Relaxed surfaces of LaO2 (C2/m)

Miller indices refer to the conventional cell with roughly a = 6.8 Å, b = 4.1 Å, c = 6.7 Å, beta = 98.0°. A slab's termination, or an adsorbate's site, needn't be the most stable one. Unless it was free, the lattice is the bulk crystal's, which may come from another functional.

A (42-3) slab (18 La and 36 O atoms), relaxed in r2SCAN:
54
Lattice="7.3702 0 0 0.0055 10.6997 0 0 0 26.3261" pbc="T T F"
O 5.641 7.502 7.761
O 2.673 7.006 7.967
La 3.534 9.031 8.121
O 6.584 4.753 8.979
La 0.537 7.099 8.971
O 3.3 3.369 9.15
O 1.488 9.215 9.08
La 4.138 5.571 9.178
O 5.404 7.849 9.174
O 3.948 10.294 10.047
La 1.167 3.385 10.15
O 7.123 1.228 10.317
O 6.094 4.173 10.257
O 1.826 5.606 10.322
La 4.661 1.916 10.374
La 1.677 10.303 11.157
O 6.614 0.372 11.413
O 4.423 6.508 11.407
O 0.322 8.037 11.355
O 2.478 1.843 11.455
La 5.241 8.806 11.545
O 5.039 2.778 12.518
La 2.268 6.549 12.471
O 0.892 4.272 12.568
O 7.18 7.321 12.551
O 3.047 8.857 12.572
La 5.801 5.059 12.69
La 2.853 2.755 13.637
O 1.475 0.492 13.775
O 0.392 3.542 13.758
O 3.616 5.036 13.808
O 5.613 9.657 13.754
La 6.386 1.264 13.855
La 3.419 9.707 14.781
O 4.231 1.306 14.919
O 6.177 5.971 14.871
O 2.041 7.442 14.913
O 0.968 10.477 14.971
La 6.983 8.211 15.169
O 6.828 2.207 16.004
La 3.993 5.897 15.953
O 1.531 6.586 16.009
O 2.56 3.64 16.069
La 0.117 4.428 16.176
O 4.712 8.22 16.279
La 4.516 2.243 17.148
O 5.355 4.445 17.176
O 7.171 9.298 17.246
O 3.256 10.665 17.152
O 2.07 3.061 17.347
La 0.747 0.715 17.356
La 5.126 9.483 18.205
O 5.982 0.808 18.359
O 3.013 0.311 18.565

A (313) slab (16 La and 32 O atoms), relaxed in r2SCAN:
48
Lattice="7.0642 0 0 3.3419 9.4666 0 0 0 27.5942" pbc="T T F"
La 8.518 8.944 8.026
O 3.63 8.324 8.33
O 6.094 1.4 8.574
La 1.228 0.821 9.299
O 3.621 0.328 9.54
O 8.396 7.349 9.623
O 2.568 3.001 9.674
O 3.128 4.275 9.848
La 3.48 6.756 10.079
La 4.927 2.277 10.472
O 4.668 8.599 11.001
O 6.244 4.539 11.051
O 5.752 5.859 11.058
O 7.274 1.864 11.152
La 7.04 8.166 11.355
La 1.504 3.685 11.97
O 4.916 0.549 12.246
O 2.824 5.955 12.434
O 9.366 7.334 12.404
O 3.805 3.279 12.498
La 0.189 0.167 12.837
La 5.116 5.074 13.438
O 1.494 1.97 13.737
O 6.414 7.383 13.772
O 5.867 8.737 13.822
O 7.445 4.684 13.857
La 3.823 1.58 14.156
La 8.75 6.486 14.757
O 5.134 3.375 15.096
O 6.115 0.699 15.161
O 9.98 8.786 15.19
O 4.023 6.105 15.348
La 7.435 2.969 15.624
La 5.241 7.954 16.239
O 8.73 4.79 16.442
O 3.188 0.794 16.536
O 2.695 2.115 16.543
O 7.613 7.521 16.593
La 4.012 4.377 17.122
La 8.801 9.365 17.515
O 5.812 2.378 17.746
O 6.372 3.652 17.92
O 3.885 8.772 17.971
O 5.319 6.326 18.054
La 7.712 5.833 18.295
O 2.845 5.254 19.02
O 8.651 7.796 19.264
La 3.763 7.177 19.569

A (100) slab (20 La and 40 O atoms), relaxed in r2SCAN with the first 32 atoms held:
60
Lattice="6.6839 0 0 0 8.2524 0 0 0 32.5073" pbc="T T F"
La 0.43 0 12.057
La 0.43 4.126 12.057
La 3.932 2.063 12.72
La 3.932 6.189 12.72
O 6.36 2.063 13.041
O 6.36 6.189 13.041
O 2.504 0 13.583
O 2.504 4.126 13.583
O 1.394 0 14.567
O 1.394 4.126 14.567
O 4.222 2.063 15.109
O 4.222 6.189 15.109
La 6.65 2.063 15.43
La 6.65 6.189 15.43
La 3.468 0 16.093
La 3.468 4.126 16.093
O 5.895 0 16.414
O 5.895 4.126 16.414
O 2.039 2.063 16.956
O 2.039 6.189 16.956
O 0.93 2.063 17.94
O 0.93 6.189 17.94
O 3.758 0 18.482
O 3.758 4.126 18.482
La 6.186 0 18.804
La 6.186 4.126 18.804
La 3.003 2.063 19.467
La 3.003 6.189 19.467
O 5.431 2.063 19.788
O 5.431 6.189 19.788
O 1.575 0 20.33
O 1.575 4.126 20.33
O 2.133 0 8.083
O 5.237 2.057 8.443
O 5.237 6.196 8.443
La 0.853 1.847 8.767
La 0.853 6.405 8.767
La 4.249 0 9.25
La 4.616 4.126 9.338
O 0.277 4.126 9.619
O 6.667 0 9.799
O 2.962 2.193 10.17
O 2.962 6.059 10.17
O 1.843 2.023 11.128
O 1.843 6.23 11.128
O 4.595 0 11.746
O 4.754 4.126 11.704
O 0.463 0.091 21.278
O 0.464 4.062 21.272
O 3.336 6.199 21.747
O 3.191 2.073 21.821
La 5.565 2.061 22.239
La 5.77 6.187 22.269
La 2.513 4.266 22.791
La 2.489 8.118 22.799
O 4.827 4.142 23.019
O 4.792 8.232 23.027
O 1.215 6.184 23.384
O 1.082 2.343 23.818
O 0.636 1.157 24.191

A (31-2) slab (12 La and 24 O atoms), relaxed in r2SCAN:
36
Lattice="7.0642 0 0 -0.6054 7.3452 0 0 0 25.912" pbc="T T F"
O 4.184 3.22 7.918
La 5.633 5.457 8.007
O 3.53 6.137 8.155
O 6.385 0.167 8.934
La 4.215 0.938 9.171
O 4.817 3.51 9.218
La 2.497 4.582 9.65
O 0.122 5.16 9.714
O 1.998 2.14 9.755
O 2.443 6.843 10.705
La 0.744 0.098 10.817
O 1.317 2.592 10.988
O 5.475 1.274 11.372
La 6.074 3.778 11.446
O 3.739 4.393 11.673
O 6.11 5.993 12.431
O 4.93 1.748 12.67
La 3.748 6.581 12.696
O 2.027 0.431 13.242
La 2.604 2.944 13.216
O 0.241 3.532 13.481
O 2.613 5.131 14.239
O 1.482 0.906 14.54
La 0.277 5.746 14.466
O 5.035 6.933 14.924
La 6.213 2.081 15.095
O 3.908 2.681 15.207
O 4.959 0.039 16.157
O 6.229 4.365 16.198
La 3.855 4.942 16.262
La 2.742 1.241 16.741
O 1.535 6.015 16.694
O 0.572 2.013 16.978
O 2.821 3.387 17.757
La 0.719 4.068 17.905
O 2.168 6.305 17.994

A (31-3) slab (14 La and 28 O atoms), relaxed in r2SCAN:
42
Lattice="7.0642 0 0 2.8437 8.3998 0 0 0 26.9009" pbc="T T F"
La 9.158 6.516 7.998
O 6.967 7.163 8.192
O 4.623 2.999 8.841
O 8.264 4.706 8.795
La 6.049 5.288 9.427
O 9.229 8.281 9.423
O 3.672 5.883 9.626
La 4.235 0.54 9.697
O 4.84 3.031 10.221
O 2.085 1.597 10.568
La 2.401 4.13 10.793
O 5.97 7.21 10.925
La 3.615 7.76 11.174
O 7.161 4.604 11.415
O 1.323 1.832 11.758
O 5.487 0.441 12.006
O 2.471 6.037 12.392
La 6.058 2.894 12.609
O 3.754 3.414 12.823
La 7.206 6.523 12.843
O 4.927 0.602 13.356
O 4.874 7.631 13.544
La 2.594 1.709 14.058
O 6.046 4.818 14.078
La 3.743 5.339 14.292
O 7.33 2.196 14.508
O 4.314 7.791 14.895
O 8.478 6.401 15.142
O 2.64 3.629 15.486
La 6.186 0.473 15.726
O 3.831 1.023 15.976
La 7.399 4.103 16.108
O 7.715 6.636 16.333
O 4.96 5.202 16.68
La 5.565 7.693 17.204
O 6.129 2.35 17.275
La 3.752 2.944 17.474
O 3.415 8.351 17.478
O 1.537 3.527 18.106
O 5.177 5.234 18.059
O 2.834 1.07 18.709
La 0.643 1.717 18.903

A (023) slab (14 La and 28 O atoms), relaxed in r2SCAN:
42
Lattice="6.8105 0 0 2.4939 9.0637 0 0 0 26.7741" pbc="T T F"
La 5.023 3.561 8.045
O 7.202 4.21 8.288
O 5.926 1.675 8.706
La 1.251 2.285 9.43
O 5.994 8.224 9.46
O 4.915 5.213 9.555
O 3.56 2.779 9.691
La 7.052 5.891 9.93
O 4.948 8.983 9.906
La 4.793 0.952 10.735
O 2.548 6.884 10.822
O 1.274 4.087 11.047
O 7.102 1.343 11.35
La 3.646 4.56 11.396
O 8.274 7.599 11.455
O 6.025 5.489 12.297
La 3.85 8.543 12.363
O 4.714 2.716 12.477
O 6.145 9.025 12.719
O 4.895 6.199 12.938
La 7.047 3.117 12.982
O 2.586 4.086 13.836
La 7.245 7.168 13.793
O 1.337 1.261 14.055
O 2.767 7.569 14.297
La 3.631 1.742 14.411
O 1.457 4.797 14.478
O 6.018 2.687 15.319
La 3.836 5.725 15.378
O 7.191 8.942 15.424
O 6.208 6.198 15.727
La 0.195 0.27 16.039
O 4.934 3.402 15.952
La 7.24 4.394 16.844
O 2.533 1.302 16.868
O 3.922 7.507 17.083
O 2.566 5.072 17.219
O 1.487 2.062 17.314
La 6.231 8.001 17.344
O 8.366 8.61 18.069
O 7.091 6.075 18.486
La 2.459 6.724 18.729
